Relaxed structures: P-3m1 PtTe2(0001) on C2/m CuNbO3(110)

6 cells of PtTe2(0001) on 2 of CuNbO3(110), with [1-100] along [001]; the film is strained by +4.7% and −4.7% in the plane and +0.5% along its normal. The learned potential PET-MAD placed the film on the substrate, for up to three pairs of terminations. DFT then relaxed up to 6 Å on each side of the interface, with the rest of the substrate held and the rest of the film rigid, and the same atoms of each slab alone.

The interface (32 Cu, 32 Nb, 96 O, 18 Pt and 36 Te atoms), relaxed in r2SCAN+rVV10:
214
Lattice="0.1782 6.6822 0 -12.6799 0 0 0 0 53.76" pbc="T T F"
O -10.527 4.808 6.603
O -4.187 4.808 6.603
O -8.191 3.447 7.038
O -1.851 3.447 7.038
Cu -9.819 6.419 7.032
Cu -3.479 6.419 7.032
Cu -7.487 5.119 7.14
Cu -1.147 5.119 7.14
O -11.942 2.466 7.256
O -5.602 2.466 7.256
O -6.949 0.064 7.386
O -0.609 0.064 7.386
O -9.322 1.391 7.447
O -2.982 1.391 7.447
Nb -10.204 3.261 7.494
Nb -3.864 3.261 7.494
Nb -7.326 1.785 7.78
Nb -0.986 1.785 7.78
O -10.15 3.653 9.294
O -3.81 3.653 9.294
O -7.334 2.052 9.653
O -0.994 2.052 9.653
O -10.699 6.176 10.611
O -4.359 6.176 10.611
Nb -10.152 4.519 11.046
Nb -3.812 4.519 11.046
O -8.128 4.629 10.953
O -1.788 4.629 10.953
Cu -10.047 0.952 11.258
Cu -3.707 0.952 11.258
O -11.9 3.616 11.333
O -5.561 3.616 11.333
Nb -7.246 2.862 11.383
Nb -0.906 2.862 11.383
Cu -7.437 6.211 11.66
Cu -1.097 6.211 11.66
O -9.297 2.518 11.82
O -2.957 2.518 11.82
O -6.802 1.107 12.227
O -0.462 1.107 12.227
O -9.991 4.675 13.055
O -3.652 4.675 13.055
O -7.483 3.278 13.448
O -1.143 3.278 13.448
Cu -9.187 6.256 13.626
Cu -2.847 6.256 13.626
Nb -9.534 2.921 13.914
Nb -3.193 2.921 13.914
O -11.239 2.174 13.956
O -4.899 2.174 13.956
Cu -6.775 4.859 14.043
Cu -0.435 4.859 14.043
Nb -6.638 1.322 14.249
Nb -0.298 1.322 14.249
O -8.67 1.157 14.319
O -2.33 1.157 14.319
O -12.326 6.335 14.712
O -5.986 6.335 14.712
O -9.365 3.71 15.593
O -3.026 3.71 15.593
O -6.713 2.222 15.987
O -0.373 2.222 15.987
O -9.914 6.279 16.868
O -3.574 6.279 16.868
Nb -9.44 4.61 17.331
Nb -3.1 4.61 17.331
O -7.408 4.775 17.261
O -1.068 4.775 17.261
Cu -9.303 1.073 17.537
Cu -2.963 1.073 17.537
O -11.18 3.758 17.624
O -4.84 3.758 17.624
Nb -6.545 3.011 17.666
Nb -0.205 3.011 17.666
Cu -6.713 6.359 17.954
Cu -0.373 6.359 17.954
O -8.595 2.654 18.132
O -2.255 2.654 18.132
O -12.427 1.257 18.525
O -6.087 1.257 18.525
O -9.276 4.825 19.353
O -2.936 4.825 19.353
O -6.768 3.428 19.746
O -0.428 3.428 19.746
Cu -8.472 6.406 19.923
Cu -2.132 6.406 19.923
Nb -8.818 3.071 20.212
Nb -2.478 3.071 20.212
O -10.523 2.324 20.254
O -4.183 2.324 20.254
Cu -12.399 5.009 20.341
Cu -6.059 5.009 20.341
Nb -12.262 1.472 20.547
Nb -5.922 1.472 20.547
O -7.955 1.307 20.617
O -1.615 1.307 20.617
O -11.611 6.485 21.01
O -5.271 6.485 21.01
O -8.65 3.86 21.89
O -2.31 3.86 21.89
O -12.337 2.372 22.285
O -5.997 2.372 22.285
O -9.198 6.429 23.166
O -2.859 6.429 23.166
Nb -8.725 4.76 23.628
Nb -2.385 4.76 23.628
O -6.693 4.925 23.559
O -0.353 4.925 23.559
Cu -8.588 1.224 23.835
Cu -2.248 1.224 23.835
O -10.464 3.908 23.921
O -4.124 3.908 23.921
Nb -12.169 3.161 23.964
Nb -5.829 3.161 23.964
Cu -12.338 6.509 24.252
Cu -5.998 6.509 24.252
O -7.88 2.804 24.43
O -1.54 2.804 24.43
O -11.711 1.407 24.823
O -5.371 1.407 24.823
O -8.561 4.975 25.651
O -2.221 4.975 25.651
O -12.384 3.564 26.054
O -6.068 3.587 26.053
Cu -1.392 6.547 26.206
Cu -7.758 6.56 26.186
Nb -1.788 3.179 26.467
O -9.783 2.51 26.562
O -3.486 2.451 26.551
Nb -8.079 3.266 26.553
Cu -11.658 5.15 26.591
Cu -5.324 5.149 26.628
Nb -5.23 1.535 26.826
O -7.257 1.452 26.887
O -0.897 1.454 26.91
Nb -11.521 1.65 26.865
O -10.865 6.636 27.2
O -4.495 6.583 27.326
O -1.588 4.105 28.11
O -7.992 3.973 28.314
O -5.308 2.473 28.508
O -11.583 2.395 28.66
Nb -1.683 4.381 29.982
Nb -8.02 4.197 30.233
Nb -5.116 2.791 30.32
O -3.436 3.69 30.319
O -12.363 4.734 30.3
O -2.073 6.084 30.398
Nb -11.558 2.865 30.471
O -8.396 5.932 30.523
O -6.039 4.622 30.627
O -9.752 3.502 30.689
Cu -7.836 0.842 30.798
O -7.079 2.475 30.798
O -0.926 2.736 30.849
Cu -11.763 6.342 30.886
Cu -1.667 1.042 30.952
Cu -5.245 6.264 30.982
O -4.574 1.228 31.077
O -11.381 1.291 31.378
Te -1.491 0.376 33.608
Te -3.528 3.719 33.647
Te -9.861 0.342 33.701
Te -5.809 0.306 33.701
Te -11.924 3.722 33.664
Te -7.779 3.761 33.707
Pt -5.651 2.657 35.027
Pt -1.412 2.658 35.002
Pt -11.872 6.01 35.029
Pt -3.455 5.994 35.028
Pt -9.866 2.653 35.063
Pt -7.678 5.986 35.161
Te -3.543 1.604 36.345
Te -12.004 1.598 36.374
Te -7.766 1.617 36.435
Te -5.541 4.919 36.444
Te -1.34 4.948 36.365
Te -9.825 4.936 36.453
Te -9.842 0.655 39.02
Te -5.615 0.655 39.02
Te -1.389 0.655 39.02
Te -11.866 3.996 39.02
Te -7.639 3.996 39.02
Te -3.413 3.996 39.02
Pt -9.769 2.925 40.389
Pt -5.542 2.925 40.389
Pt -1.316 2.925 40.389
Pt -11.793 6.266 40.389
Pt -7.566 6.266 40.389
Pt -3.34 6.266 40.389
Te -11.898 1.853 41.759
Te -7.672 1.853 41.759
Te -3.445 1.853 41.759
Te -9.696 5.194 41.759
Te -5.469 5.194 41.759
Te -1.243 5.194 41.759
Te -9.724 0.913 44.408
Te -5.497 0.913 44.408
Te -1.271 0.913 44.408
Te -11.748 4.255 44.408
Te -7.521 4.255 44.408
Te -3.295 4.255 44.408
Pt -9.647 3.203 45.775
Pt -5.42 3.203 45.775
Pt -1.194 3.203 45.775
Pt -11.671 6.544 45.775
Pt -7.445 6.544 45.775
Pt -3.218 6.544 45.775
Te -11.77 2.151 47.162
Te -7.543 2.151 47.162
Te -3.317 2.151 47.162
Te -9.568 5.492 47.162
Te -5.341 5.492 47.162
Te -1.115 5.492 47.162

The strained slab of P-3m1 PtTe2(0001) alone (18 Pt and 36 Te atoms), relaxed in r2SCAN+rVV10:
54
Lattice="0.1782 6.6822 0 -12.6799 0 0 0 0 26.88" pbc="T T F"
Te -9.942 0.364 6.69
Te -5.715 0.364 6.69
Te -1.488 0.363 6.69
Te -11.966 3.705 6.691
Te -7.739 3.705 6.691
Te -3.512 3.705 6.691
Pt -1.415 2.65 8.079
Pt -9.868 2.651 8.079
Pt -5.641 2.65 8.079
Pt -11.892 5.992 8.079
Pt -7.666 5.993 8.079
Pt -3.439 5.992 8.079
Te -11.996 1.596 9.425
Te -7.77 1.596 9.426
Te -3.543 1.595 9.425
Te -9.794 4.937 9.425
Te -5.567 4.936 9.425
Te -1.341 4.936 9.425
Te -9.822 0.66 12.074
Te -5.596 0.66 12.074
Te -1.369 0.66 12.074
Te -11.846 4.002 12.074
Te -7.62 4.002 12.074
Te -3.393 4.002 12.074
Pt -9.749 2.93 13.443
Pt -5.522 2.93 13.443
Pt -1.296 2.93 13.443
Pt -11.773 6.271 13.443
Pt -7.547 6.271 13.443
Pt -3.32 6.271 13.443
Te -11.879 1.859 14.813
Te -7.652 1.859 14.813
Te -3.425 1.859 14.813
Te -9.676 5.2 14.813
Te -5.45 5.2 14.813
Te -1.223 5.2 14.813
Te -9.704 0.919 17.462
Te -5.477 0.919 17.462
Te -1.251 0.919 17.462
Te -11.728 4.26 17.462
Te -7.502 4.26 17.462
Te -3.275 4.26 17.462
Pt -9.627 3.209 18.828
Pt -5.401 3.209 18.828
Pt -1.174 3.209 18.828
Pt -11.652 6.55 18.828
Pt -7.425 6.55 18.828
Pt -3.198 6.55 18.828
Te -11.75 2.156 20.215
Te -7.524 2.156 20.215
Te -3.297 2.156 20.215
Te -9.548 5.497 20.215
Te -5.321 5.497 20.215
Te -1.095 5.497 20.215

The interface (32 Cu, 32 Nb, 96 O, 18 Pt and 36 Te atoms), relaxed in r2SCAN+rVV10:
214
Lattice="0.1782 6.6822 0 -12.6799 0 0 0 0 53.76" pbc="T T F"
O -7.651 2.11 6.734
O -1.311 2.11 6.734
O -10.812 6.198 7.804
O -4.472 6.198 7.804
O -8.337 4.659 7.991
O -1.997 4.659 7.991
O -11.861 3.576 8.102
O -5.521 3.576 8.102
Nb -7.353 2.837 8.249
Nb -1.013 2.837 8.249
Cu -10.175 1.007 8.407
Cu -3.836 1.007 8.407
Nb -10.282 4.598 8.449
Nb -3.942 4.598 8.449
Cu -7.576 6.234 8.713
Cu -1.236 6.234 8.713
O -9.384 2.572 8.961
O -3.044 2.572 8.961
O -6.926 1.14 9.297
O -0.586 1.14 9.297
O -10.162 4.735 10.324
O -3.822 4.735 10.324
O -7.517 3.301 10.569
O -1.177 3.301 10.569
Cu -9.244 6.253 10.875
Cu -2.904 6.253 10.875
O -11.213 2.174 11.008
O -4.873 2.174 11.008
Nb -9.433 2.834 11.052
Nb -3.093 2.834 11.052
Cu -6.805 4.878 11.127
Cu -0.465 4.878 11.127
Nb -6.584 1.383 11.286
Nb -0.244 1.383 11.286
O -8.671 1.133 11.511
O -2.33 1.133 11.511
O -12.33 6.369 11.711
O -5.99 6.369 11.711
O -9.365 3.71 12.684
O -3.026 3.71 12.684
O -6.713 2.222 13.079
O -0.373 2.222 13.079
O -9.914 6.279 13.959
O -3.574 6.279 13.959
Nb -9.44 4.61 14.422
Nb -3.1 4.61 14.422
O -7.408 4.775 14.352
O -1.068 4.775 14.352
Cu -9.303 1.073 14.629
Cu -2.963 1.073 14.629
O -11.18 3.758 14.715
O -4.84 3.758 14.715
Nb -6.545 3.011 14.758
Nb -0.205 3.011 14.758
Cu -6.713 6.359 15.046
Cu -0.373 6.359 15.046
O -8.595 2.654 15.223
O -2.255 2.654 15.223
O -12.427 1.257 15.616
O -6.087 1.257 15.616
O -9.276 4.825 16.444
O -2.936 4.825 16.444
O -6.768 3.428 16.837
O -0.428 3.428 16.837
Cu -8.472 6.406 17.015
Cu -2.132 6.406 17.015
O -10.523 2.324 17.345
O -4.183 2.324 17.345
Nb -8.818 3.071 17.303
Nb -2.478 3.071 17.303
Cu -12.399 5.009 17.432
Cu -6.059 5.009 17.432
Nb -12.262 1.472 17.639
Nb -5.922 1.472 17.639
O -7.955 1.307 17.708
O -1.615 1.307 17.708
O -11.611 6.485 18.101
O -5.271 6.485 18.101
O -8.65 3.86 18.982
O -2.31 3.86 18.982
O -12.337 2.372 19.376
O -5.997 2.372 19.376
O -9.198 6.429 20.257
O -2.859 6.429 20.257
Nb -8.725 4.76 20.72
Nb -2.385 4.76 20.72
O -6.693 4.925 20.65
O -0.353 4.925 20.65
Cu -8.588 1.224 20.926
Cu -2.248 1.224 20.926
O -10.464 3.908 21.013
O -4.124 3.908 21.013
Nb -12.169 3.161 21.055
Nb -5.829 3.161 21.055
Cu -12.338 6.509 21.344
Cu -5.998 6.509 21.344
O -7.88 2.804 21.521
O -1.54 2.804 21.521
O -11.711 1.407 21.914
O -5.371 1.407 21.914
O -8.561 4.975 22.742
O -2.221 4.975 22.742
O -12.392 3.578 23.135
O -6.052 3.578 23.135
Cu -7.756 6.556 23.312
Cu -1.416 6.556 23.312
O -9.808 2.474 23.643
O -3.468 2.474 23.643
Nb -8.103 3.221 23.601
Nb -1.763 3.221 23.601
Cu -11.684 5.159 23.73
Cu -5.344 5.159 23.73
Nb -11.547 1.622 23.936
Nb -5.207 1.622 23.936
O -7.24 1.457 24.006
O -0.9 1.457 24.006
O -10.896 6.635 24.399
O -4.556 6.635 24.399
O -7.935 4.01 25.279
O -1.595 4.01 25.279
O -11.622 2.522 25.674
O -5.282 2.522 25.674
O -2.132 6.522 26.646
O -8.501 6.571 26.632
O -6.004 5.102 26.833
Nb -8.1 4.867 27.037
O -12.305 5.064 26.964
Nb -1.686 4.837 27.069
Cu -1.513 1.327 27.235
Cu -7.881 1.382 27.235
Nb -5.195 3.42 27.296
O -3.423 4.041 27.332
Nb -11.537 3.298 27.355
O -9.794 4.053 27.373
Cu -5.283 6.657 27.493
Cu -11.59 6.638 27.636
O -0.807 2.899 27.795
O -7.165 2.958 27.803
O -4.565 1.493 28.025
O -10.898 1.516 28.198
O -7.758 5.145 29.012
O -1.448 5.051 29.101
O -5.271 3.675 29.38
O -11.668 3.666 29.484
Cu -7.098 0.025 29.625
Cu -0.63 6.622 29.671
Nb -4.447 1.625 29.9
Cu -4.532 5.268 29.948
Nb -7.342 3.429 30.01
Cu -10.928 5.246 30.035
Nb -10.781 1.723 30.131
O -2.846 2.641 30.083
Nb -1.04 3.325 30.064
O -0.102 1.526 30.324
O -9.139 2.71 30.279
O -6.387 1.602 30.353
O -3.828 0.05 30.534
O -10.266 0.061 30.58
O -6.984 4.312 31.451
O -0.845 3.827 31.714
Te -11.3 2.419 33.401
Te -2.984 2.437 33.525
Te -9.096 5.768 33.515
Te -4.976 5.778 33.547
Te -0.725 5.869 33.456
Te -7.129 2.394 33.637
Pt -11.288 4.749 34.793
Pt -9.269 1.365 34.917
Pt -0.823 1.406 34.853
Pt -2.836 4.746 34.869
Pt -5.036 1.37 34.98
Pt -7.066 4.71 34.962
Te -11.432 0.313 36.191
Te -2.893 0.33 36.238
Te -9.241 3.673 36.237
Te -0.715 3.712 36.187
Te -7.188 0.323 36.301
Te -4.934 3.678 36.289
Te -11.258 2.734 38.867
Te -7.031 2.734 38.867
Te -2.804 2.734 38.867
Te -9.055 6.075 38.867
Te -4.829 6.075 38.867
Te -0.602 6.075 38.867
Pt -9.161 1.663 40.236
Pt -4.934 1.663 40.236
Pt -0.707 1.663 40.236
Pt -11.185 5.004 40.236
Pt -6.958 5.004 40.236
Pt -2.732 5.004 40.236
Te -11.29 0.591 41.606
Te -7.064 0.591 41.606
Te -2.837 0.591 41.606
Te -9.088 3.932 41.606
Te -4.861 3.932 41.606
Te -0.634 3.932 41.606
Te -11.14 2.993 44.255
Te -6.913 2.993 44.255
Te -2.687 2.993 44.255
Te -8.937 6.334 44.255
Te -4.711 6.334 44.255
Te -0.484 6.334 44.255
Pt -9.039 1.942 45.622
Pt -4.812 1.942 45.622
Pt -0.586 1.942 45.622
Pt -11.063 5.283 45.622
Pt -6.836 5.283 45.622
Pt -2.61 5.283 45.622
Te -11.162 0.889 47.009
Te -6.935 0.889 47.009
Te -2.709 0.889 47.009
Te -8.959 4.23 47.009
Te -4.733 4.23 47.009
Te -0.506 4.23 47.009
